Relaxed crystal structures

Tl3DySe3 (P21/m), relaxed in r2SCAN:
{"group": "P2_1/m", "cell": {"a": 8.974, "b": 4.194, "c": 12.225, "beta": 95.83}, "sites": [["Tl", "2e", 0.1069, 0.25, 0.3574], ["Tl", "2e", 0.1755, 0.25, 0.8527], ["Tl", "2e", 0.6574, 0.25, 0.8823], ["Dy", "2e", 0.6095, 0.25, 0.3837], ["Se", "2e", 0.171, 0.25, 0.6048], ["Se", "2e", 0.5841, 0.25, 0.1493], ["Se", "2e", 0.6111, 0.25, 0.6186]]}
